Relaxed structures from a DFT study of Tl on Si's site at the single Shockley stacking fault (3,1) on (0001) in SiC (P63mc); 4H polytype

They can include metastable forms, forms that only their symmetry keeps from distorting, and reference structures, such as a clean host or a free molecule. Many lattices were held, and may come from another functional. Learned potentials proposed many of the starting structures, and made any amorphous part.

A periodic cell with the fault and a point defect at one site (144 C, 143 Si and 1 Tl atoms, charge -1), relaxed in r2SCAN:
288
Lattice="9.2277 -5.3276 0 0 10.6552 0 -1.538 -0.8879 30.2142" pbc="T T T"
Si 4.615 -2.663 0.007
Si 7.691 -2.663 0.009
Si 0.001 0 0.006
Si 3.077 0 0.006
Si 6.153 0 0.006
Si 1.538 2.664 0.006
Si 4.615 2.664 0.005
Si 7.692 2.664 0.006
Si 0.001 5.328 0.007
Si 3.077 5.329 0.006
Si 6.153 5.329 0.006
Si 1.539 7.992 0.009
C 4.615 -2.663 1.901
C 7.691 -2.664 1.903
C 0.001 0 1.901
C 3.077 0 1.9
C 6.153 0 1.9
C 1.539 2.664 1.9
C 4.615 2.664 1.9
C 7.691 2.664 1.9
C 0.002 5.328 1.901
C 3.077 5.328 1.9
C 6.153 5.328 1.9
C 1.539 7.992 1.903
Si 7.691 -4.44 2.521
Si 3.077 -1.775 2.521
Si 6.153 -1.775 2.521
Si 1.539 0.888 2.52
Si 4.615 0.888 2.52
Si 7.691 0.888 2.52
Si 0.002 3.552 2.521
Si 3.077 3.552 2.52
Si 6.153 3.552 2.52
Si 1.539 6.216 2.521
Si 4.615 6.216 2.52
Si 0.001 8.879 2.521
C 7.691 -4.44 4.407
C 3.077 -1.776 4.407
C 6.153 -1.776 4.407
C 1.539 0.888 4.406
C 4.615 0.888 4.406
C 7.691 0.888 4.407
C 0.001 3.552 4.407
C 3.077 3.552 4.406
C 6.153 3.552 4.406
C 1.539 6.215 4.407
C 4.615 6.215 4.407
C 0.001 8.879 4.407
Si 6.153 -3.552 5.036
Si 1.539 -0.888 5.036
Si 4.615 -0.888 5.036
Si 7.691 -0.888 5.036
Si 0.001 1.776 5.036
Si 3.077 1.776 5.036
Si 6.153 1.776 5.036
Si 1.539 4.439 5.036
Si 4.615 4.439 5.036
Si 7.69 4.439 5.036
Si 0.001 7.103 5.036
Si 3.077 7.103 5.036
C 6.152 -3.553 6.926
C 1.538 -0.889 6.926
C 4.614 -0.888 6.926
C 7.69 -0.889 6.926
C 0 1.775 6.926
C 3.076 1.775 6.926
C 6.152 1.775 6.926
C 1.538 4.439 6.926
C 4.614 4.439 6.926
C 7.69 4.439 6.926
C 0 7.103 6.926
C 3.076 7.103 6.926
Si 7.69 -4.441 7.551
Si 3.076 -1.776 7.551
Si 6.152 -1.777 7.551
Si 1.538 0.887 7.551
Si 4.614 0.887 7.551
Si 7.69 0.887 7.551
Si 0.001 3.551 7.551
Si 3.076 3.551 7.551
Si 6.152 3.551 7.55
Si 1.538 6.215 7.551
Si 4.614 6.215 7.55
Si 0 8.879 7.551
C 7.69 -4.441 9.432
C 3.076 -1.776 9.432
C 6.153 -1.777 9.433
C 1.538 0.887 9.433
C 4.614 0.887 9.433
C 7.69 0.887 9.432
C 0.001 3.551 9.432
C 3.076 3.551 9.433
C 6.152 3.551 9.432
C 1.539 6.215 9.433
C 4.614 6.215 9.432
C 0 8.879 9.433
Si 4.614 -2.664 10.066
Si 7.691 -2.665 10.066
Si 0.001 0 10.067
Si 3.077 0 10.067
Si 6.152 -0.001 10.067
Si 1.539 2.663 10.067
Si 4.614 2.663 10.067
Si 7.69 2.663 10.066
Si 0.001 5.327 10.066
Si 3.076 5.327 10.067
Si 6.152 5.327 10.066
Si 1.539 7.992 10.066
C 4.615 -2.663 11.952
C 7.692 -2.665 11.952
C 0.001 0 11.954
C 3.077 0 11.954
C 6.153 0 11.954
C 1.539 2.663 11.954
C 4.615 2.663 11.954
C 7.689 2.662 11.951
C 0.002 5.327 11.952
C 3.077 5.327 11.954
C 6.151 5.327 11.951
C 1.538 7.993 11.952
Si 7.689 -4.442 12.58
Si 3.077 -1.776 12.583
Si 6.155 -1.777 12.581
Si 1.54 0.888 12.585
Si 4.614 0.888 12.585
Si 7.692 0.886 12.58
Si 0.001 3.551 12.583
Si 3.077 3.551 12.585
Si 6.153 3.551 12.583
Si 1.539 6.218 12.581
Si 4.614 6.218 12.58
Si -0.002 8.878 12.58
C 7.686 -4.443 14.458
C 3.077 -1.775 14.462
C 6.158 -1.778 14.458
C 1.539 0.888 14.465
C 4.615 0.888 14.465
C 7.695 0.884 14.458
C 0.002 3.551 14.462
C 3.077 3.552 14.465
C 6.152 3.551 14.462
C 1.54 6.221 14.458
C 4.614 6.221 14.458
C -0.004 8.877 14.458
Si 6.153 -3.552 15.094
Si 1.532 -0.891 15.089
Si 4.621 -0.892 15.089
Si 7.693 -0.889 15.097
Si -0.005 1.772 15.089
Si 3.077 1.776 15.11
Si 6.159 1.772 15.089
Si 1.539 4.447 15.089
Si 4.614 4.447 15.089
Si 7.688 4.438 15.097
Si 0.001 7.103 15.094
Si 3.077 7.106 15.097
C 6.152 -3.552 16.974
C 1.525 -0.898 16.959
C 4.627 -0.898 16.959
C 7.692 -0.889 16.981
C -0.015 1.769 16.959
C 3.076 1.776 16.998
C 6.168 1.769 16.959
C 7.689 4.439 16.981
C 1.536 4.456 16.959
C 4.616 4.456 16.959
C 0 7.103 16.974
C 3.076 7.105 16.981
Si 4.617 -2.669 17.618
Si 7.684 -2.665 17.618
Si 0.003 0.001 17.612
Si 3.076 -0.039 17.594
Si 6.15 0.001 17.612
Si 1.505 2.683 17.594
Si 4.648 2.683 17.594
Si 7.696 2.663 17.618
Si -0.002 5.333 17.618
Si 3.076 5.324 17.612
Si 6.155 5.333 17.618
Si 1.535 7.986 17.618
C 3.076 -0.259 19.413
C 1.314 2.792 19.413
C 4.838 2.793 19.413
C 4.626 -2.706 19.511
C 7.647 -2.655 19.511
C 0.011 0.006 19.508
C 6.141 0.006 19.508
C 7.732 2.673 19.512
C 3.076 5.315 19.508
C -0.029 5.359 19.511
C 6.181 5.359 19.512
C 1.525 7.95 19.511
Si 6.151 -3.552 20.143
Si 1.539 -0.932 20.126
Si 4.612 -0.932 20.126
Si 7.678 -0.882 20.133
Si -0.038 1.799 20.126
Si 6.189 1.799 20.126
Si 7.701 4.446 20.133
Si 1.499 4.46 20.126
Si 4.653 4.46 20.126
Si 0 7.103 20.143
Si 3.075 7.09 20.133
Tl 3.076 1.776 20.182
C 6.151 -3.552 22.045
C 1.544 -0.89 22.038
C 4.607 -0.89 22.038
C 7.685 -0.886 22.037
C 0.001 1.782 22.038
C 6.15 1.782 22.038
C 1.533 4.434 22.038
C 4.618 4.434 22.038
C 7.693 4.442 22.037
C -0.001 7.103 22.045
C 3.075 7.098 22.037
C 3.075 1.775 22.342
Si 4.611 -2.665 22.66
Si 7.69 -2.662 22.66
Si 0.006 0.003 22.653
Si 3.075 -0.014 22.72
Si 6.145 0.003 22.653
Si 1.526 2.67 22.72
Si 4.625 2.67 22.72
Si 7.689 2.666 22.66
Si -0.002 5.325 22.66
Si 3.075 5.32 22.653
Si 6.153 5.325 22.66
Si 1.54 7.99 22.66
C 4.612 -2.668 24.558
C 7.687 -2.66 24.558
C 0.003 0.002 24.554
C 3.076 -0.027 24.606
C 6.149 0.002 24.554
C 1.514 2.677 24.606
C 4.637 2.677 24.606
C 7.692 2.668 24.558
C -0.005 5.328 24.558
C 3.076 5.324 24.554
C 6.156 5.328 24.558
C 1.54 7.987 24.558
Si 7.692 -4.437 25.18
Si 3.076 -1.791 25.204
Si 6.148 -1.776 25.18
Si 1.537 0.887 25.196
Si 4.615 0.887 25.196
Si 7.687 0.891 25.18
Si -0.013 3.559 25.204
Si 3.076 3.553 25.196
Si 6.165 3.559 25.204
Si 1.536 6.212 25.18
Si 4.615 6.212 25.18
Si 0.004 8.88 25.18
C 7.692 -4.437 27.082
C 3.077 -1.786 27.098
C 6.15 -1.775 27.082
C 1.537 0.888 27.093
C 4.616 0.888 27.093
C 7.689 0.891 27.083
C -0.008 3.557 27.098
C 3.077 3.553 27.093
C 6.161 3.557 27.098
C 1.537 6.213 27.083
C 4.616 6.213 27.083
C 0.004 8.88 27.082
Si 4.616 -2.668 27.705
Si 7.686 -2.662 27.705
Si 0 0 27.703
Si 3.077 -0.003 27.705
Si 6.153 0 27.703
Si 1.536 2.666 27.705
Si 4.618 2.666 27.705
Si 7.694 2.665 27.705
Si -0.002 5.331 27.705
Si 3.077 5.328 27.703
Si 6.156 5.331 27.705
Si 1.538 7.988 27.705
C 4.616 -2.665 29.596
C 7.689 -2.664 29.596
C 0 0 29.594
C 3.077 -0.001 29.595
C 6.154 0 29.594
C 1.538 2.665 29.595
C 4.616 2.665 29.596
C 7.693 2.663 29.596
C 0.001 5.33 29.596
C 3.077 5.329 29.594
C 6.153 5.33 29.596
C 1.537 7.99 29.596

A periodic cell with the fault and a point defect at one site (144 C, 143 Si and 1 Tl atoms, charge -1), relaxed in r2SCAN:
288
Lattice="9.2277 -5.3276 0 0 10.6552 0 -1.538 -0.8879 30.2142" pbc="T T T"
Si 6.159 0.002 -0.002
Si 9.225 0.005 -0.002
Si 7.688 2.659 -0.002
Si 3.08 5.333 -0.002
Si 6.147 5.329 -0.002
Si 4.617 7.987 -0.002
C 3.3 -0.128 1.795
C 1.539 2.922 1.795
C 9.005 5.199 1.795
C 4.642 -2.694 1.892
C 7.699 -2.668 1.886
C 6.193 -0.008 1.892
C 7.663 2.634 1.892
C 4.606 2.659 1.886
C 6.112 5.32 1.892
C -0.012 5.367 1.892
C 3.09 5.368 1.892
C 1.539 8.002 1.886
Si 7.652 -4.457 2.502
Si 3.111 -1.799 2.502
Si 6.162 -1.781 2.51
Si 4.653 0.871 2.502
Si 7.691 0.888 2.517
Si 6.143 3.547 2.51
Si -0.003 3.594 2.502
Si 3.08 3.594 2.502
Si 1.539 6.227 2.51
Si 4.614 6.216 2.517
Si -0.034 8.856 2.502
Tl 1.539 0.888 2.555
C 7.692 -4.439 4.409
C 3.076 -1.774 4.409
C 6.154 -1.776 4.408
C 4.613 0.888 4.408
C 7.69 0.888 4.412
C 0.001 3.551 4.409
C 3.076 3.551 4.408
C 6.151 3.552 4.408
C 1.538 6.218 4.408
C 4.614 6.216 4.412
C 0.001 8.881 4.409
C 1.538 0.888 4.717
Si 6.154 -3.553 5.036
Si 4.612 -0.886 5.036
Si 7.693 -0.888 5.036
Si 6.151 1.775 5.036
Si 1.538 4.438 5.036
Si 4.612 4.44 5.036
Si 7.692 4.441 5.036
Si 0 7.106 5.036
Si 3.077 7.106 5.036
Si 1.538 -0.901 5.091
Si -0.012 1.783 5.091
Si 3.088 1.783 5.09
C 6.148 -3.55 6.939
C 4.611 -0.886 6.942
C 7.687 -0.885 6.939
C 6.155 1.777 6.939
C 1.538 4.436 6.942
C 4.616 4.442 6.939
C 7.692 4.441 6.942
C -0.001 7.1 6.939
C 3.076 7.1 6.939
C 1.538 -0.917 6.984
C -0.026 1.791 6.984
C 3.102 1.791 6.983
Si 7.681 -4.438 7.572
Si 3.078 -1.784 7.572
Si 6.15 -1.775 7.556
Si 1.538 0.888 7.552
Si 4.622 0.89 7.572
Si 7.69 0.888 7.555
Si -0.006 3.558 7.572
Si 3.082 3.558 7.572
Si 6.153 3.553 7.556
Si 1.538 6.214 7.556
Si 4.614 6.216 7.555
Si -0.003 8.871 7.572
C 7.684 -4.443 9.462
C 3.081 -1.779 9.461
C 6.153 -1.777 9.451
C 1.538 0.888 9.453
C 4.619 0.885 9.462
C 7.69 0.888 9.451
C 0 3.558 9.461
C 3.076 3.558 9.462
C 6.15 3.551 9.451
C 1.538 6.217 9.451
C 4.614 6.216 9.451
C -0.006 8.876 9.462
Si 4.617 -2.665 10.081
Si 7.69 -2.664 10.079
Si -0.001 0 10.078
Si 3.076 0 10.078
Si 6.155 -0.002 10.08
Si 1.538 2.664 10.078
Si 4.613 2.664 10.079
Si 7.686 2.662 10.081
Si 0 5.331 10.081
Si 3.075 5.331 10.081
Si 6.149 5.325 10.08
Si 1.538 7.992 10.079
C 4.616 -2.665 11.977
C 7.69 -2.664 11.975
C 0 0 11.975
C 3.076 0 11.975
C 6.154 -0.001 11.977
C 1.538 2.664 11.975
C 4.614 2.664 11.976
C 7.687 2.663 11.977
C 0 5.33 11.977
C 3.076 5.33 11.977
C 6.15 5.326 11.977
C 1.538 7.992 11.975
Si 7.689 -4.44 12.593
Si 3.077 -1.776 12.593
Si 6.153 -1.776 12.595
Si 1.538 0.888 12.593
Si 4.614 0.887 12.593
Si 7.69 0.888 12.596
Si 0 3.553 12.593
Si 3.076 3.553 12.593
Si 6.151 3.551 12.595
Si 1.538 6.217 12.595
Si 4.614 6.216 12.596
Si -0.001 8.88 12.593
C 7.69 -4.44 14.483
C 3.076 -1.776 14.483
C 6.152 -1.776 14.484
C 1.538 0.888 14.483
C 4.614 0.888 14.483
C 7.69 0.888 14.485
C 0 3.552 14.483
C 3.076 3.552 14.483
C 6.152 3.552 14.484
C 1.538 6.216 14.484
C 4.614 6.216 14.485
C 0 8.879 14.483
Si 6.152 -3.552 15.106
Si 1.538 -0.888 15.105
Si 4.614 -0.888 15.105
Si 7.69 -0.888 15.106
Si 0 1.776 15.105
Si 3.076 1.776 15.105
Si 6.152 1.776 15.106
Si 1.538 4.44 15.105
Si 4.614 4.44 15.106
Si 7.69 4.44 15.105
Si 0 7.104 15.106
Si 3.076 7.104 15.106
C 6.152 -3.552 16.993
C 1.538 -0.888 16.992
C 4.614 -0.888 16.992
C 7.69 -0.888 16.993
C 0 1.776 16.992
C 3.076 1.776 16.992
C 6.152 1.776 16.993
C 1.538 4.44 16.992
C 4.614 4.44 16.993
C 7.69 4.44 16.992
C 0 7.104 16.993
C 3.076 7.104 16.993
Si 4.614 -2.664 17.621
Si 7.69 -2.664 17.622
Si 0 0 17.621
Si 3.076 0 17.621
Si 6.152 0 17.621
Si 1.538 2.664 17.621
Si 4.614 2.664 17.622
Si 7.69 2.664 17.622
Si 0 5.328 17.621
Si 3.076 5.328 17.621
Si 6.152 5.328 17.622
Si 1.538 7.992 17.622
C 4.614 -2.664 19.511
C 7.69 -2.664 19.511
C 0 0 19.511
C 3.075 0 19.511
C 6.151 0 19.511
C 1.538 2.664 19.511
C 4.613 2.664 19.511
C 7.69 2.664 19.511
C 0 5.328 19.511
C 3.076 5.328 19.511
C 6.152 5.328 19.511
C 1.537 7.992 19.511
Si 6.152 -3.552 20.141
Si 1.538 -0.888 20.142
Si 4.613 -0.888 20.141
Si 7.689 -0.888 20.141
Si 0 1.776 20.141
Si 3.075 1.776 20.141
Si 6.152 1.776 20.141
Si 1.538 4.439 20.14
Si 4.614 4.44 20.141
Si 7.689 4.44 20.142
Si 0 7.104 20.141
Si 3.075 7.104 20.141
C 6.151 -3.552 22.029
C 1.537 -0.888 22.03
C 4.613 -0.888 22.028
C 7.689 -0.889 22.028
C -0.001 1.775 22.03
C 3.075 1.776 22.029
C 6.152 1.776 22.028
C 1.537 4.439 22.028
C 4.614 4.44 22.028
C 7.689 4.44 22.03
C -0.001 7.103 22.029
C 3.075 7.104 22.028
Si 4.613 -2.664 22.655
Si 7.689 -2.664 22.657
Si -0.001 0 22.657
Si 3.075 0 22.657
Si 6.151 0 22.654
Si 1.537 2.663 22.657
Si 4.614 2.664 22.655
Si 7.689 2.664 22.657
Si -0.001 5.327 22.655
Si 3.075 5.327 22.654
Si 6.151 5.328 22.657
Si 1.537 7.991 22.657
C 4.613 -2.663 24.534
C 7.689 -2.664 24.538
C 0 0 24.538
C 3.076 0.001 24.538
C 6.152 0 24.533
C 1.538 2.664 24.538
C 4.615 2.665 24.533
C 7.69 2.664 24.538
C 0 5.327 24.533
C 3.076 5.328 24.533
C 6.151 5.328 24.538
C 1.537 7.991 24.538
Si 7.691 -4.44 25.175
Si 3.076 -1.776 25.172
Si 6.149 -1.775 25.17
Si 1.537 0.888 25.175
Si 4.616 0.89 25.17
Si 7.69 0.886 25.17
Si 0 3.552 25.172
Si 3.078 3.553 25.17
Si 6.152 3.552 25.172
Si 1.538 6.213 25.17
Si 4.612 6.218 25.17
Si 0 8.88 25.175
C 7.69 -4.439 27.061
C 3.076 -1.775 27.057
C 6.147 -1.773 27.053
C 1.539 0.889 27.061
C 4.619 0.892 27.053
C 7.691 0.883 27.053
C 0.001 3.552 27.057
C 3.082 3.554 27.053
C 6.153 3.553 27.057
C 1.538 6.21 27.053
C 4.61 6.22 27.053
C 0.001 8.88 27.061
Si 4.612 -2.662 27.691
Si 7.683 -2.66 27.683
Si 0.001 0 27.705
Si 3.083 0.005 27.683
Si 6.152 0.001 27.687
Si 1.545 2.668 27.683
Si 4.617 2.666 27.691
Si 7.691 2.657 27.683
Si 0.001 5.325 27.691
Si 3.077 5.328 27.687
Si 6.146 5.332 27.683
Si 1.538 7.984 27.683
C 4.613 -2.662 29.574
C 7.678 -2.653 29.552
C 0.001 0.001 29.594
C 3.093 0.007 29.552
C 6.153 0.001 29.567
C 7.689 2.648 29.552
C 1.552 2.675 29.552
C 4.617 2.666 29.574
C 0.001 5.326 29.574
C 3.077 5.329 29.567
C 6.137 5.335 29.552
C 1.541 7.976 29.552
Si 6.155 -3.552 30.204
Si 1.573 -0.907 30.188
Si 0.001 1.816 30.188
Si 3.075 1.776 30.204
Si 7.656 4.42 30.188
Si 0.001 7.106 30.204

A periodic cell with the fault and a point defect at one site (144 C, 143 Si and 1 Tl atoms, charge -1), relaxed in r2SCAN:
288
Lattice="9.2277 -5.3276 0 0 10.6552 0 -1.538 -0.8879 30.2142" pbc="T T T"
Tl 0.001 0.001 0.006
C 4.612 -2.661 1.897
C 7.687 -2.667 1.896
C 3.077 0.007 1.896
C 6.154 0.001 1.899
C 1.545 2.66 1.896
C 4.62 2.667 1.897
C 7.698 2.663 1.896
C 0.002 5.324 1.896
C 3.078 5.328 1.9
C 6.155 5.335 1.896
C 1.534 7.99 1.896
C 0.002 0.001 2.179
Si 3.071 -1.771 2.51
Si 6.152 -1.776 2.517
Si 4.615 0.891 2.517
Si 7.694 0.888 2.517
Si 0.002 3.545 2.51
Si 3.08 3.551 2.517
Si 6.161 3.557 2.51
Si 1.538 6.216 2.517
Si 4.616 6.218 2.517
Si 7.684 -4.434 2.571
Si 1.548 0.894 2.571
Si 0.002 8.871 2.571
C 3.074 -1.773 4.411
C 6.149 -1.775 4.415
C 4.618 0.892 4.415
C 7.693 0.884 4.415
C 0.001 3.549 4.411
C 3.082 3.553 4.415
C 6.156 3.554 4.411
C 1.538 6.212 4.415
C 4.612 6.22 4.415
C 7.669 -4.426 4.459
C 1.562 0.902 4.459
C 0.001 8.854 4.459
Si 4.613 -0.884 5.037
Si 7.69 -0.891 5.037
Si 6.157 1.777 5.037
Si 1.541 4.437 5.037
Si 4.617 4.443 5.037
Si 3.073 7.105 5.037
Si 6.141 -3.545 5.059
Si 1.54 -0.888 5.051
Si 0.001 1.777 5.051
Si 3.089 1.783 5.059
Si 7.691 4.44 5.051
Si 0.001 7.091 5.059
C 1.539 -0.888 6.949
C 4.612 -0.886 6.939
C 7.689 -0.89 6.939
C 0 1.777 6.949
C 6.155 1.776 6.939
C 1.539 4.437 6.939
C 4.615 4.442 6.939
C 7.689 4.439 6.949
C 3.073 7.104 6.939
C 6.144 -3.547 6.953
C 3.084 1.781 6.953
C 0 7.094 6.953
Si 7.687 -4.438 7.56
Si 3.076 -1.776 7.559
Si 6.149 -1.773 7.561
Si 1.541 0.89 7.56
Si 4.618 0.889 7.561
Si 7.689 0.884 7.561
Si 0 3.552 7.559
Si 3.079 3.554 7.561
Si 6.152 3.552 7.559
Si 1.539 6.212 7.561
Si 4.61 6.217 7.561
Si 0 8.876 7.56
C 7.689 -4.439 9.451
C 3.077 -1.776 9.45
C 6.151 -1.774 9.452
C 1.539 0.889 9.451
C 4.615 0.887 9.452
C 7.688 0.887 9.452
C 0 3.553 9.45
C 3.076 3.554 9.452
C 6.15 3.551 9.45
C 1.539 6.214 9.452
C 4.612 6.215 9.452
C 0 8.879 9.451
Si 4.614 -2.664 10.076
Si 7.689 -2.663 10.076
Si 0 0 10.075
Si 3.076 0 10.076
Si 6.152 0 10.079
Si 1.538 2.665 10.076
Si 4.613 2.664 10.076
Si 7.689 2.664 10.076
Si 0 5.328 10.076
Si 3.076 5.328 10.079
Si 6.151 5.328 10.076
Si 1.538 7.991 10.076
C 4.614 -2.664 11.971
C 7.689 -2.663 11.971
C 0 0 11.97
C 3.076 0 11.971
C 6.152 0 11.973
C 1.538 2.664 11.971
C 4.613 2.664 11.971
C 7.689 2.664 11.971
C 0 5.328 11.971
C 3.076 5.328 11.973
C 6.151 5.328 11.971
C 1.538 7.992 11.971
Si 7.69 -4.439 12.591
Si 3.076 -1.776 12.591
Si 6.152 -1.776 12.592
Si 1.538 0.888 12.591
Si 4.614 0.888 12.592
Si 7.689 0.888 12.592
Si 0 3.552 12.591
Si 3.076 3.552 12.592
Si 6.151 3.552 12.591
Si 1.538 6.216 12.592
Si 4.614 6.216 12.592
Si 0 8.88 12.591
C 7.69 -4.439 14.478
C 3.076 -1.775 14.478
C 6.152 -1.775 14.479
C 1.538 0.889 14.478
C 4.614 0.889 14.479
C 7.69 0.889 14.479
C 0 3.552 14.478
C 3.076 3.552 14.479
C 6.152 3.552 14.478
C 1.538 6.216 14.479
C 4.614 6.216 14.479
C 0 8.88 14.478
Si 6.152 -3.551 15.103
Si 1.538 -0.887 15.102
Si 4.614 -0.887 15.103
Si 7.69 -0.887 15.103
Si 0 1.776 15.102
Si 3.076 1.776 15.103
Si 6.152 1.777 15.103
Si 1.538 4.44 15.103
Si 4.614 4.44 15.103
Si 7.69 4.44 15.103
Si 0 7.104 15.103
Si 3.076 7.104 15.103
C 6.152 -3.551 16.988
C 1.538 -0.887 16.987
C 4.614 -0.887 16.988
C 7.69 -0.888 16.987
C 0 1.776 16.987
C 3.076 1.777 16.987
C 6.152 1.777 16.988
C 1.538 4.44 16.988
C 4.614 4.44 16.988
C 7.69 4.44 16.988
C 0 7.104 16.988
C 3.076 7.104 16.987
Si 4.614 -2.664 17.618
Si 7.69 -2.663 17.619
Si 0 0.001 17.619
Si 3.075 0.001 17.618
Si 6.152 0.001 17.618
Si 1.538 2.664 17.618
Si 4.614 2.665 17.619
Si 7.69 2.665 17.619
Si 0 5.328 17.618
Si 3.076 5.328 17.619
Si 6.152 5.328 17.619
Si 1.538 7.992 17.619
C 4.613 -2.664 19.506
C 7.689 -2.664 19.507
C -0.001 0 19.507
C 3.075 0 19.506
C 6.151 0 19.506
C 1.537 2.663 19.506
C 4.614 2.664 19.507
C 7.689 2.664 19.507
C -0.001 5.328 19.506
C 3.076 5.328 19.506
C 6.151 5.328 19.507
C 1.537 7.992 19.507
Si 6.151 -3.552 20.14
Si 1.537 -0.888 20.14
Si 4.613 -0.888 20.136
Si 7.689 -0.888 20.139
Si -0.001 1.776 20.14
Si 3.076 1.776 20.139
Si 6.151 1.776 20.14
Si 1.537 4.44 20.136
Si 4.613 4.44 20.14
Si 7.689 4.44 20.141
Si -0.001 7.104 20.14
Si 3.075 7.104 20.139
C 6.151 -3.551 22.027
C 1.538 -0.887 22.027
C 4.613 -0.888 22.019
C 7.689 -0.889 22.025
C 0 1.776 22.027
C 3.076 1.777 22.025
C 6.152 1.776 22.027
C 1.538 4.44 22.019
C 4.613 4.44 22.027
C 7.689 4.44 22.028
C 0 7.103 22.027
C 3.075 7.104 22.025
Si 4.613 -2.661 22.652
Si 7.69 -2.664 22.657
Si 0 0 22.659
Si 3.079 0 22.652
Si 6.15 -0.002 22.652
Si 1.539 2.667 22.652
Si 4.614 2.664 22.657
Si 7.69 2.664 22.659
Si 0.002 5.326 22.652
Si 3.073 5.327 22.652
Si 6.151 5.328 22.659
Si 1.537 7.992 22.657
C 4.611 -2.658 24.528
C 7.69 -2.664 24.537
C 0.003 0.002 24.538
C 3.083 0 24.528
C 6.149 -0.005 24.528
C 1.541 2.67 24.528
C 4.615 2.665 24.537
C 7.69 2.661 24.538
C 0.004 5.323 24.528
C 3.07 5.328 24.528
C 6.149 5.33 24.538
C 1.538 7.992 24.537
Si 7.69 -4.439 25.178
Si 3.075 -1.772 25.173
Si 6.151 -1.779 25.174
Si 1.551 0.896 25.159
Si 4.618 0.889 25.173
Si 7.69 0.874 25.159
Si 0.002 3.549 25.174
Si 3.079 3.555 25.174
Si 6.153 3.552 25.178
Si 1.535 6.216 25.174
Si 4.602 6.223 25.159
Si 0 8.88 25.178
C 1.568 0.905 27.027
C 7.691 0.856 27.027
C 4.587 6.233 27.027
C 7.691 -4.442 27.065
C 3.071 -1.767 27.063
C 6.149 -1.785 27.063
C 4.625 0.89 27.062
C 0.005 3.543 27.063
C 3.083 3.56 27.062
C 6.155 3.554 27.065
C 1.529 6.218 27.063
C -0.001 8.882 27.065
Si 4.603 -2.66 27.692
Si 7.691 -2.672 27.697
Si 0.037 0.021 27.671
Si 3.086 0.01 27.692
Si 6.156 -0.011 27.692
Si 7.691 2.624 27.671
Si 1.551 2.668 27.692
Si 4.623 2.669 27.697
Si -0.002 5.316 27.692
Si 3.068 5.337 27.692
Si 6.118 5.349 27.671
Si 1.532 7.997 27.697
C 0.225 0.13 29.486
C 7.692 2.406 29.486
C 5.93 5.458 29.487
C 7.692 -2.677 29.584
C 4.583 -2.633 29.581
C 3.119 0.015 29.58
C 6.144 -0.042 29.58
C 1.572 2.694 29.58
C 4.628 2.672 29.584
C 0.011 5.286 29.581
C 3.036 5.342 29.58
C 1.528 7.999 29.584
Si 3.064 -3.543 30.209
Si 6.113 -3.529 30.2
Si 1.579 -0.862 30.2
Si 4.616 -0.887 30.21
Si 6.156 1.731 30.2
Si 0.043 1.798 30.2
Si 3.092 1.785 30.209
Si -1.536 4.424 30.208
Si 1.54 4.441 30.21
Si 4.577 4.466 30.2
Si 0 7.058 30.2
